Relaxed structures: CuZn(110) on SrHfO3(001) (orthorhombic perovskite structure)

The metal film is strained to fit the substrate, and the learned potential PET-MAD placed it. DFT then relaxed the substrate's upper half and the film's two nearest planes, with the rest of the film rigid.

The interface (16 Cu, 8 Hf, 24 O, 8 Sr and 16 Zn atoms), relaxed in r2SCAN+rVV10:
72
Lattice="5.781 0 0 0 8.1393 0 0 0 30.0137" pbc="T T F"
O 3.882 4.115 5.5
O 3.882 8.093 5.5
O 0.201 2.034 6.038
Sr 2.749 2.035 6.189
Sr 2.731 6.104 6.349
Hf 5.54 0.048 6.476
Hf 5.539 4.021 6.476
O 0.145 6.104 6.472
O 1.655 0.17 7.608
O 1.655 3.899 7.608
O 4.643 0.25 8.194
O 4.643 3.819 8.194
O 3.046 6.104 8.876
Sr 0.161 2.034 9.342
Hf 2.835 4.086 9.261
Sr 5.63 6.104 9.323
Hf 2.835 8.123 9.261
O 2.79 2.035 9.633
O 1.257 4.371 10.545
O 1.257 7.838 10.545
O 4.135 4.327 10.956
O 4.135 7.881 10.956
O 5.717 2.034 11.856
Sr 3.037 2.034 12.137
Sr 2.729 6.104 12.133
Hf 5.746 4.085 12.209
Hf 5.746 8.123 12.209
O 0.119 6.104 12.556
O 1.78 0.196 13.276
O 1.78 3.874 13.276
O 4.636 0.165 13.924
O 4.636 3.903 13.924
O 3.027 6.104 14.775
Hf 2.761 0.021 14.959
Hf 2.761 4.047 14.959
Sr 5.621 6.104 15.119
O 3.011 2.034 15.201
Sr 5.684 2.034 15.305
O 1.085 4.149 16.021
O 1.085 8.057 16.021
Zn 1.209 4.089 17.984
Zn 1.209 8.112 17.984
Zn 4.147 0.013 18.096
Zn 4.147 4.048 18.097
Cu 2.746 2.031 18.321
Cu 2.813 6.1 18.316
Cu 5.457 6.1 18.432
Cu 5.515 2.03 18.456
Cu 2.662 4.067 20.162
Cu 5.584 4.065 20.209
Cu 2.661 8.132 20.162
Cu 5.585 8.134 20.209
Zn 1.263 2.03 20.319
Zn 1.257 6.099 20.275
Zn 4.099 2.029 20.405
Zn 4.104 6.099 20.425
Cu 2.678 2.03 22.36
Cu 5.569 2.03 22.36
Zn 1.233 4.065 22.36
Zn 4.123 4.065 22.36
Cu 2.678 6.1 22.36
Cu 5.569 6.1 22.36
Zn 1.233 8.135 22.36
Zn 4.123 8.135 22.36
Zn 1.233 2.03 24.415
Zn 4.123 2.03 24.415
Cu 2.678 4.065 24.415
Cu 5.569 4.065 24.415
Zn 1.233 6.1 24.415
Zn 4.123 6.1 24.415
Cu 2.678 8.135 24.415
Cu 5.569 8.135 24.415

The substrate's slab alone (8 Hf, 24 O and 8 Sr atoms), relaxed in r2SCAN+rVV10:
40
Lattice="5.781 0 0 0 8.1393 0 0 0 30.0137" pbc="T T F"
O 3.882 4.115 5.5
O 3.882 8.093 5.5
O 0.201 2.034 6.038
Sr 2.749 2.035 6.189
Sr 2.731 6.104 6.349
Hf 5.54 0.048 6.476
Hf 5.539 4.021 6.476
O 0.145 6.104 6.472
O 1.655 0.17 7.608
O 1.655 3.899 7.608
O 4.643 0.25 8.194
O 4.643 3.819 8.194
O 3.046 6.104 8.876
Sr 0.161 2.034 9.342
Hf 2.835 4.086 9.261
Sr 5.63 6.104 9.323
Hf 2.835 8.123 9.261
O 2.79 2.035 9.633
O 1.257 4.371 10.545
O 1.257 7.838 10.545
O 4.138 4.354 10.942
O 4.138 7.855 10.942
O 5.692 2.035 11.835
Sr 3.054 2.035 12.122
Sr 2.739 6.104 12.148
Hf 5.729 4.083 12.213
Hf 5.729 8.126 12.213
O 0.154 6.104 12.589
O 1.761 0.246 13.274
O 1.761 3.824 13.274
O 4.559 0.173 13.871
O 4.559 3.896 13.871
Hf 2.656 0.048 14.992
Hf 2.656 4.021 14.992
O 3.042 6.104 14.992
Sr 5.629 6.104 15.121
Sr 5.644 2.035 15.298
O 3.095 2.035 15.433
O 1.001 4.117 15.972
O 1.001 8.092 15.972

The strained film alone (16 Cu and 16 Zn atoms), relaxed in r2SCAN+rVV10:
32
Lattice="5.781 0 0 0 8.1393 0 0 0 30.0137" pbc="T T F"
Zn 2.061 3.901 17.842
Zn 4.952 3.901 17.842
Zn 2.061 7.97 17.842
Zn 4.952 7.97 17.842
Cu 0.616 1.865 18.018
Cu 3.507 1.865 18.018
Cu 0.616 5.935 18.018
Cu 3.507 5.935 18.018
Cu 0.616 3.899 20.017
Cu 3.507 3.899 20.017
Cu 0.616 7.968 20.017
Cu 3.507 7.968 20.017
Zn 2.061 1.865 20.054
Zn 4.951 1.865 20.054
Zn 2.061 5.934 20.054
Zn 4.951 5.934 20.054
Cu 0.616 1.868 22.107
Cu 3.507 1.868 22.107
Zn 2.062 3.903 22.107
Zn 4.952 3.903 22.107
Cu 0.616 5.938 22.107
Cu 3.507 5.938 22.107
Zn 2.062 7.972 22.107
Zn 4.952 7.972 22.107
Zn 2.062 1.868 24.162
Zn 4.952 1.868 24.162
Cu 0.616 3.903 24.162
Cu 3.507 3.903 24.162
Zn 2.062 5.938 24.162
Zn 4.952 5.938 24.162
Cu 0.616 7.972 24.162
Cu 3.507 7.972 24.162
